Relaxed structures: Cmcm VB(010) on I4/mmm NbPd3(001)

8 cells of VB(010) on 5 of NbPd3(001), with [10-1] along [120]; the film is strained by +4.2% and +1.6% in the plane and −0.7% along its normal. The learned potential PET-MAD placed the film on the substrate, for up to three pairs of terminations. DFT then relaxed up to 6 Å on each side of the interface, with the rest of the substrate held and the rest of the film rigid, and the same atoms of each slab alone.

The interface (48 B, 15 Nb, 45 Pd and 48 V atoms), relaxed in r2SCAN+rVV10:
156
Lattice="3.8963 7.7926 0 -7.7926 3.8963 0 0 0 35.84" pbc="T T F"
Pd -3.895 1.951 6.869
Pd 0.002 1.951 6.869
Pd -5.843 3.899 6.869
Pd -1.946 3.899 6.869
Pd 1.95 3.899 6.869
Pd -3.895 5.847 6.869
Pd 0.002 5.847 6.869
Pd -1.946 7.795 6.869
Pd 1.95 7.795 6.869
Pd -3.895 9.743 6.869
Pd -1.95 1.95 8.737
Nb -7.79 3.9 8.717
Nb -3.893 3.9 8.717
Nb 0.003 3.9 8.717
Pd -5.846 5.847 8.737
Pd -1.95 5.847 8.737
Pd 1.947 5.847 8.737
Nb -3.893 7.796 8.717
Nb 0.003 7.796 8.717
Pd -1.95 9.743 8.737
Pd -3.894 1.948 10.745
Pd 0.002 1.948 10.745
Pd -5.843 3.897 10.744
Pd -1.947 3.897 10.744
Pd -3.894 5.845 10.745
Pd 0.002 5.845 10.745
Pd -5.843 7.793 10.744
Pd -1.947 7.793 10.744
Pd 1.95 7.793 10.744
Pd -3.894 9.741 10.745
Nb -1.981 1.964 12.715
Pd -3.86 3.906 12.719
Pd -0.036 3.886 12.718
Nb -5.844 5.843 12.748
Nb -1.917 5.827 12.716
Nb 1.965 5.876 12.714
Pd -3.906 7.826 12.716
Nb -1.965 9.708 12.713
Pd -3.888 11.652 12.717
Pd 0 7.79 12.843
Pd -0.072 1.945 14.595
Pd -5.843 3.824 14.597
Pd 1.945 3.961 14.595
Pd -3.83 5.847 14.602
Pd -3.886 2.072 14.713
Pd -0.011 5.712 14.715
Pd -2.078 7.803 14.712
Pd 2.074 7.779 14.717
Pd -1.952 3.895 14.892
Pd -3.899 9.738 14.885
Nb -0.006 7.787 16.138
Pd -5.854 5.839 16.282
Nb -0.178 3.182 17.044
Nb -7.102 3.715 17.038
Nb -3.74 4.593 17.042
Nb -4.604 7.96 17.037
Pd -2.767 2.026 17.225
Pd -1.153 5.752 17.222
Pd 2.022 6.659 17.231
Pd -2.042 8.905 17.232
V -5.857 5.835 18.833
V -0.963 0.967 18.859
V -4.879 2.916 18.863
V -1.959 3.888 18.943
V 0.958 4.858 18.863
V -2.957 6.806 18.859
V -0.011 7.783 18.867
V -3.907 9.731 18.94
B 0 2.906 19.48
B -6.821 3.894 19.479
B -3.92 4.867 19.479
B -4.892 7.776 19.478
B -2.942 1.93 19.563
B -0.978 5.844 19.563
B 1.921 6.815 19.559
B -1.945 8.751 19.559
B 0.479 1.452 20.49
B -3.429 3.391 20.526
B -0.491 4.383 20.526
B 2.41 5.346 20.521
B -4.4 6.321 20.49
B -1.48 7.293 20.522
B 1.456 8.273 20.522
B -2.433 10.219 20.522
V -1.464 2.425 21.173
V 1.451 3.402 21.156
V -5.372 4.371 21.156
V -2.457 5.348 21.173
V 0.476 6.323 21.194
V 3.4 7.299 21.171
V -3.424 8.267 21.171
V -0.5 9.243 21.194
V 0.475 1.452 22.822
V -3.424 3.398 22.828
V -0.497 4.374 22.828
V 2.419 5.347 22.826
V -4.396 6.321 22.822
V -1.47 7.295 22.831
V 1.446 8.27 22.831
V -2.444 10.218 22.827
B -1.473 2.425 23.489
B 1.449 3.399 23.489
B -5.37 4.373 23.489
B -2.447 5.347 23.489
B 0.475 6.321 23.489
B 3.397 7.295 23.489
B -3.422 8.27 23.489
B -0.499 9.244 23.489
B -0.987 0.964 24.497
B -4.883 2.912 24.497
B -1.961 3.886 24.497
B 0.962 4.86 24.497
B -5.857 5.834 24.497
B -2.935 6.808 24.497
B -0.012 7.783 24.497
B -3.909 9.731 24.497
V -2.935 1.938 25.139
V -0.013 2.912 25.139
V -6.831 3.886 25.139
V -3.909 4.861 25.139
V -0.987 5.835 25.139
V 1.935 6.809 25.139
V -4.883 7.783 25.139
V -1.961 8.757 25.139
V -0.987 0.963 26.797
V -4.883 2.911 26.797
V -1.961 3.885 26.797
V 0.961 4.859 26.797
V -5.857 5.833 26.797
V -2.935 6.808 26.797
V -0.013 7.782 26.797
V -3.909 9.73 26.797
B -2.935 1.937 27.442
B -0.013 2.911 27.442
B -6.832 3.885 27.442
B -3.909 4.859 27.442
B -0.987 5.833 27.442
B 1.935 6.807 27.442
B -4.883 7.781 27.442
B -1.961 8.756 27.442
B 0.475 1.447 28.468
B -3.422 3.395 28.468
B -0.499 4.369 28.468
B 2.423 5.343 28.468
B -4.396 6.317 28.468
B -1.473 7.291 28.468
B 1.449 8.265 28.468
B -2.448 10.213 28.468
V -1.474 2.422 28.98
V 1.448 3.396 28.98
V -5.37 4.37 28.98
V -2.448 5.344 28.98
V 0.475 6.319 28.98
V 3.397 7.293 28.98
V -3.422 8.267 28.98
V -0.5 9.241 28.98

The strained slab of Cmcm VB(010) alone (48 B and 48 V atoms), relaxed in r2SCAN+rVV10:
96
Lattice="3.8963 7.7926 0 -7.7926 3.8963 0 0 0 23.04" pbc="T T F"
V -0.995 0.956 6.476
V -4.891 2.904 6.476
V -1.969 3.878 6.476
V 0.954 4.852 6.476
V -5.865 5.826 6.476
V -2.943 6.8 6.476
V -0.02 7.774 6.476
V -3.917 9.723 6.476
B -2.943 1.93 7.038
B -0.021 2.904 7.038
B -6.839 3.878 7.038
B -3.917 4.852 7.038
B -0.995 5.826 7.038
B 1.928 6.8 7.038
B -4.891 7.774 7.038
B -1.969 8.749 7.038
B 0.466 1.443 8.056
B -3.43 3.391 8.056
B -0.508 4.365 8.056
B 2.415 5.34 8.056
B -4.404 6.314 8.056
B -1.482 7.288 8.056
B 1.44 8.262 8.056
B -2.456 10.21 8.056
V -1.482 2.417 8.693
V 1.44 3.391 8.693
V -5.378 4.365 8.693
V -2.456 5.34 8.693
V 0.466 6.314 8.693
V 3.389 7.288 8.693
V -3.43 8.262 8.693
V -0.508 9.236 8.693
V 0.467 1.443 10.361
V -3.43 3.392 10.361
V -0.508 4.365 10.361
V 2.415 5.34 10.361
V -4.404 6.314 10.361
V -1.482 7.288 10.361
V 1.441 8.262 10.361
V -2.456 10.21 10.361
B -1.482 2.417 11.018
B 1.441 3.391 11.018
B -5.378 4.366 11.018
B -2.456 5.34 11.018
B 0.467 6.314 11.018
B 3.389 7.288 11.018
B -3.43 8.262 11.018
B -0.507 9.236 11.018
B -0.995 0.956 12.026
B -4.891 2.905 12.026
B -1.969 3.878 12.026
B 0.954 4.853 12.026
B -5.865 5.827 12.026
B -2.943 6.801 12.026
B -0.02 7.775 12.026
B -3.917 9.723 12.026
V -2.943 1.931 12.669
V -0.021 2.905 12.669
V -6.839 3.879 12.669
V -3.917 4.853 12.669
V -0.995 5.827 12.669
V 1.927 6.801 12.669
V -4.891 7.775 12.669
V -1.969 8.749 12.669
V -0.995 0.955 14.326
V -4.891 2.904 14.326
V -1.969 3.878 14.326
V 0.953 4.852 14.326
V -5.865 5.826 14.326
V -2.943 6.8 14.326
V -0.021 7.774 14.326
V -3.917 9.722 14.326
B -2.943 1.929 14.972
B -0.021 2.903 14.972
B -6.84 3.877 14.972
B -3.917 4.852 14.972
B -0.995 5.826 14.972
B 1.927 6.8 14.972
B -4.891 7.774 14.972
B -1.969 8.748 14.972
B 0.467 1.439 15.998
B -3.43 3.387 15.998
B -0.507 4.361 15.998
B 2.415 5.335 15.998
B -4.404 6.309 15.998
B -1.482 7.284 15.998
B 1.441 8.258 15.998
B -2.456 10.206 15.998
V -1.482 2.414 16.509
V 1.44 3.389 16.509
V -5.378 4.363 16.509
V -2.456 5.337 16.509
V 0.466 6.311 16.509
V 3.389 7.285 16.509
V -3.43 8.259 16.509
V -0.508 9.233 16.509

The interface (48 B, 15 Nb, 45 Pd and 48 V atoms), relaxed in r2SCAN+rVV10:
156
Lattice="3.8963 7.7926 0 -7.7926 3.8963 0 0 0 35.84" pbc="T T F"
Pd -3.895 1.951 6.808
Pd 0.002 1.951 6.808
Pd -5.843 3.899 6.808
Pd -1.946 3.899 6.808
Pd 1.95 3.899 6.808
Pd -3.895 5.847 6.808
Pd 0.002 5.847 6.808
Pd -1.946 7.795 6.808
Pd 1.95 7.795 6.808
Pd -3.895 9.743 6.808
Pd -1.95 1.95 8.676
Nb -7.79 3.9 8.656
Nb -3.893 3.9 8.656
Nb 0.003 3.9 8.656
Pd -5.846 5.847 8.676
Pd -1.95 5.847 8.676
Pd 1.947 5.847 8.676
Nb -3.893 7.796 8.656
Nb 0.003 7.796 8.656
Pd -1.95 9.743 8.676
Pd -3.894 1.948 10.683
Pd 0.002 1.948 10.683
Pd -5.843 3.897 10.683
Pd -1.947 3.897 10.683
Pd -3.894 5.845 10.683
Pd 0.002 5.845 10.683
Pd -5.843 7.793 10.683
Pd -1.947 7.793 10.683
Pd 1.95 7.793 10.683
Pd -3.894 9.741 10.683
Nb -1.95 1.954 12.663
Pd -7.787 3.9 12.666
Pd -3.891 3.893 12.666
Pd 0.001 3.896 12.658
Nb -5.848 5.841 12.663
Nb -1.942 5.848 12.663
Nb 1.952 5.838 12.663
Pd -3.9 7.796 12.666
Pd -0.003 7.789 12.666
Nb -1.947 9.741 12.658
Pd -5.836 3.894 14.649
Pd -3.896 5.844 14.627
Pd -1.955 7.795 14.649
Pd 1.949 7.792 14.627
Pd -3.894 9.746 14.648
Pd 0 9.735 14.647
Pd -0.003 1.962 14.662
Pd -1.931 3.902 14.661
Pd 1.933 3.89 14.661
Pd 0.004 5.829 14.662
Nb -0.024 0.125 16.61
Nb -3.761 3.925 16.618
Nb 0.001 3.895 16.64
Nb 0.024 7.665 16.61
Nb -4.031 7.762 16.618
Pd -1.947 9.74 16.749
Pd -2.133 1.851 16.84
Pd -5.754 5.656 16.843
Pd 2.133 5.939 16.84
Pd -2.038 6.03 16.842
B -3.897 5.842 18.297
B 1.948 7.791 18.307
B -2.939 2.941 18.554
B -6.84 4.852 18.555
B -0.953 6.833 18.555
B -4.855 8.744 18.554
B -1.949 9.739 18.712
B 0 3.894 18.767
V -4.925 3.902 19.018
V -2.869 7.783 19.019
V 0.009 8.818 19.019
V -3.906 10.659 19.019
V -0.921 1.942 19.07
V -1.95 4.81 19.07
V 0.92 5.846 19.07
V -5.844 6.875 19.071
V -2.904 2.918 20.726
V -6.821 4.889 20.723
V -3.897 5.842 20.662
V -0.973 6.796 20.723
V 1.948 7.79 20.663
V -4.89 8.766 20.726
V -0.001 3.894 20.813
V -1.949 9.738 20.768
B -4.857 3.893 21.348
B -2.937 7.791 21.348
B 0.002 8.754 21.348
B -3.9 10.722 21.348
B -0.977 1.942 21.367
B -1.956 4.867 21.365
B 0.976 5.846 21.367
B -5.838 6.817 21.365
B -0.495 0.482 22.38
B -4.373 2.431 22.394
B -1.473 3.404 22.415
B 1.471 4.384 22.414
B -5.348 5.354 22.382
B -2.446 6.33 22.382
B 0.494 7.305 22.38
B -3.421 9.253 22.394
V -2.438 1.454 23.044
V -6.327 3.408 23.04
V -3.413 4.385 23.041
V 2.436 6.334 23.044
V -4.381 7.299 23.041
V -1.467 8.276 23.04
V 0.491 2.425 23.052
V -0.492 5.363 23.052
V -0.488 0.485 24.686
V -4.384 2.433 24.686
V -1.462 3.407 24.686
V 1.46 4.381 24.686
V -5.358 5.355 24.686
V -2.436 6.329 24.686
V 0.486 7.303 24.686
V -3.41 9.251 24.686
B -2.436 1.458 25.337
B 0.487 2.433 25.337
B -6.332 3.407 25.337
B -3.41 4.381 25.337
B -0.487 5.355 25.337
B 2.435 6.329 25.337
B -4.384 7.303 25.337
B -1.461 8.277 25.337
B -2.922 2.918 26.38
B 0 3.892 26.38
B -6.819 4.867 26.38
B -3.896 5.841 26.38
B -0.974 6.815 26.38
B 1.948 7.789 26.38
B -4.871 8.763 26.38
B -1.948 9.737 26.38
V -0.975 1.944 26.971
V -4.872 3.892 26.971
V -1.949 4.866 26.971
V 0.973 5.84 26.971
V -5.846 6.814 26.971
V -2.923 7.788 26.971
V -0.001 8.762 26.971
V -3.897 10.71 26.971
V -2.925 2.917 28.748
V -0.003 3.891 28.748
V -6.821 4.865 28.748
V -3.899 5.839 28.748
V -0.977 6.814 28.748
V 1.946 7.788 28.748
V -4.873 8.762 28.748
V -1.951 9.736 28.748
B -0.975 1.941 29.058
B -4.872 3.889 29.058
B -1.949 4.863 29.058
B 0.973 5.837 29.058
B -5.846 6.811 29.058
B -2.924 7.785 29.058
B -0.001 8.759 29.058
B -3.898 10.707 29.058

The strained slab of Cmcm VB(010) alone (48 B and 48 V atoms), relaxed in r2SCAN+rVV10:
96
Lattice="3.8963 7.7926 0 -7.7926 3.8963 0 0 0 24" pbc="T T F"
B -2.923 2.918 6.722
B -0.001 3.892 6.722
B -6.819 4.866 6.722
B -3.897 5.84 6.722
B -0.975 6.814 6.722
B 1.947 7.788 6.722
B -4.871 8.762 6.722
B -1.949 9.736 6.722
V -0.975 1.944 7.137
V -4.871 3.892 7.137
V -1.949 4.866 7.137
V 0.973 5.84 7.137
V -5.846 6.814 7.137
V -2.923 7.789 7.137
V -0.001 8.763 7.137
V -3.897 10.711 7.137
V -2.923 2.918 8.889
V -0.001 3.892 8.889
V -6.82 4.866 8.889
V -3.897 5.84 8.889
V -0.975 6.814 8.889
V 1.947 7.789 8.889
V -4.872 8.763 8.889
V -1.949 9.737 8.889
B -0.975 1.944 9.479
B -4.872 3.892 9.479
B -1.949 4.866 9.479
B 0.973 5.84 9.479
B -5.846 6.815 9.479
B -2.923 7.789 9.479
B -0.001 8.763 9.479
B -3.898 10.711 9.479
B -0.488 0.483 10.533
B -4.385 2.431 10.533
B -1.462 3.405 10.533
B 1.46 4.379 10.533
B -5.359 5.354 10.533
B -2.436 6.328 10.533
B 0.486 7.302 10.533
B -3.41 9.25 10.533
V -2.436 1.457 11.175
V 0.486 2.431 11.175
V -6.333 3.405 11.175
V -3.41 4.379 11.175
V -0.488 5.353 11.175
V 2.434 6.327 11.175
V -4.385 7.302 11.175
V -1.462 8.276 11.175
V -0.488 0.483 12.823
V -4.385 2.431 12.823
V -1.462 3.405 12.823
V 1.46 4.379 12.823
V -5.359 5.354 12.823
V -2.437 6.328 12.823
V 0.486 7.302 12.823
V -3.411 9.25 12.823
B -2.436 1.457 13.475
B 0.486 2.431 13.475
B -6.332 3.405 13.475
B -3.41 4.379 13.475
B -0.488 5.353 13.475
B 2.434 6.327 13.475
B -4.384 7.301 13.475
B -1.462 8.276 13.475
B -2.923 2.917 14.517
B -0.001 3.891 14.517
B -6.819 4.865 14.517
B -3.897 5.839 14.517
B -0.975 6.813 14.517
B 1.947 7.787 14.517
B -4.871 8.761 14.517
B -1.949 9.735 14.517
V -0.976 1.942 15.108
V -4.872 3.89 15.108
V -1.95 4.864 15.108
V 0.972 5.838 15.108
V -5.846 6.812 15.108
V -2.924 7.787 15.108
V -0.002 8.761 15.108
V -3.898 10.709 15.108
V -2.925 2.916 16.885
V -0.003 3.89 16.885
V -6.822 4.864 16.885
V -3.899 5.838 16.885
V -0.977 6.812 16.885
V 1.945 7.786 16.885
V -4.873 8.76 16.885
V -1.951 9.734 16.885
B -0.976 1.939 17.195
B -4.872 3.887 17.195
B -1.95 4.861 17.195
B 0.972 5.836 17.195
B -5.846 6.81 17.195
B -2.924 7.784 17.195
B -0.002 8.758 17.195
B -3.898 10.706 17.195

The interface (48 B, 15 Nb, 45 Pd and 48 V atoms), relaxed in r2SCAN+rVV10:
156
Lattice="3.8963 7.7926 0 -7.7926 3.8963 0 0 0 35.84" pbc="T T F"
Pd -0.002 0.004 6.842
Pd -3.898 3.9 6.842
Pd -0.002 3.9 6.842
Pd -3.898 7.797 6.842
Pd -0.002 7.797 6.842
Nb -1.948 1.952 6.901
Nb -5.844 5.848 6.901
Nb -1.948 5.848 6.901
Nb 1.949 5.848 6.901
Nb -1.948 9.745 6.901
Pd -3.895 1.949 8.816
Pd 0.002 1.949 8.816
Pd -5.843 3.897 8.815
Pd -1.947 3.897 8.815
Pd 1.949 3.897 8.815
Pd -3.895 5.846 8.816
Pd 0.002 5.846 8.816
Pd -1.947 7.793 8.815
Pd 1.949 7.793 8.815
Pd -3.895 9.742 8.816
Pd -1.948 1.95 10.818
Pd -5.844 5.846 10.818
Pd -1.948 5.846 10.818
Pd 1.948 5.846 10.818
Pd -1.948 9.742 10.818
Nb -0.004 0.002 10.855
Nb -3.9 3.898 10.855
Nb -0.004 3.898 10.855
Nb -3.9 7.795 10.855
Nb -0.004 7.795 10.855
Pd -3.891 1.948 12.833
Pd -0.001 1.952 12.8
Pd -5.847 3.893 12.832
Pd -1.949 3.906 12.833
Pd 0 5.837 12.824
Pd -3.904 5.85 12.833
Pd -5.837 7.797 12.825
Pd -1.949 7.796 12.801
Pd 1.939 7.794 12.824
Pd -3.899 9.754 12.825
Nb -1.923 1.952 14.807
Nb -5.869 5.848 14.809
Nb 1.947 5.849 14.816
Nb -1.952 5.874 14.809
Nb -1.943 9.72 14.808
Pd -0.015 0.097 14.858
Pd 0.018 3.812 14.859
Pd -3.9 3.901 14.852
Pd -3.804 7.823 14.856
Pd -0.089 7.769 14.856
Pd -5.859 3.889 16.732
Pd -1.936 3.913 16.721
Pd 0.015 5.756 16.737
Pd -3.907 5.876 16.719
Pd -5.752 7.812 16.723
Pd 1.862 7.786 16.724
Pd 0.014 9.719 16.718
Pd -3.909 9.84 16.728
Pd 0.003 1.961 17.162
Pd -1.947 7.802 17.17
V -1.986 2.948 18.929
V 0.948 3.957 18.907
V -5.784 4.891 18.929
V -2.923 5.811 18.93
V 0.036 6.896 18.892
V 2.972 7.775 18.904
V -3.912 8.736 18.895
V -0.952 9.823 18.93
B 0.011 1.971 19.536
B -1.937 7.816 19.545
B -0.968 4.899 19.603
B 1.959 5.867 19.613
B -4.859 6.831 19.612
B 0.986 8.802 19.611
B -2.906 10.733 19.604
B -3.885 3.92 19.661
B -7.281 4.406 20.549
B -1.439 6.364 20.539
B -2.435 9.269 20.539
B -3.402 2.458 20.596
B -0.49 3.433 20.55
B -4.369 5.382 20.597
B 1.483 7.332 20.559
B -5.357 8.3 20.561
V -1.445 1.475 21.213
V -5.353 3.429 21.241
V -2.417 4.411 21.24
V 0.502 5.389 21.22
V -6.325 6.364 21.213
V -3.399 7.325 21.224
V -0.475 8.307 21.223
V -4.377 10.244 21.221
V -3.397 2.458 22.891
V -0.473 3.433 22.879
V -7.296 4.407 22.88
V -4.373 5.382 22.891
V -1.452 6.359 22.878
V 1.472 7.331 22.88
V -5.346 8.302 22.881
V -2.421 9.274 22.879
B -1.45 1.485 23.54
B -5.346 3.433 23.54
B -2.424 4.407 23.54
B 0.498 5.381 23.54
B -6.32 6.355 23.54
B -3.398 7.33 23.54
B -0.476 8.303 23.54
B -4.372 10.252 23.54
B -1.937 2.946 24.549
B 0.985 3.92 24.549
B -5.833 4.894 24.549
B -2.911 5.868 24.549
B 0.011 6.842 24.549
B 2.933 7.816 24.549
B -3.885 8.791 24.549
B -0.963 9.765 24.549
V 0.011 1.972 25.191
V -3.885 3.92 25.191
V -0.963 4.894 25.191
V 1.959 5.868 25.191
V -4.859 6.843 25.191
V -1.937 7.817 25.191
V 0.985 8.791 25.191
V -2.911 10.739 25.191
V -1.937 2.945 26.848
V 0.985 3.919 26.848
V -5.834 4.893 26.848
V -2.911 5.867 26.848
V 0.011 6.841 26.848
V 2.933 7.816 26.848
V -3.885 8.79 26.848
V -0.963 9.764 26.848
B 0.011 1.971 27.494
B -3.885 3.919 27.494
B -0.963 4.893 27.494
B 1.959 5.867 27.494
B -4.86 6.841 27.494
B -1.937 7.816 27.494
B 0.985 8.79 27.494
B -2.911 10.738 27.494
B -3.398 2.455 28.52
B -0.476 3.429 28.52
B -7.294 4.403 28.52
B -4.372 5.377 28.52
B -1.45 6.351 28.52
B 1.472 7.325 28.52
B -5.346 8.299 28.52
B -2.424 9.273 28.52
V -1.45 1.482 29.031
V -5.346 3.43 29.031
V -2.424 4.404 29.031
V 0.498 5.378 29.031
V -6.32 6.352 29.031
V -3.398 7.326 29.031
V -0.476 8.301 29.031
V -4.372 10.249 29.031
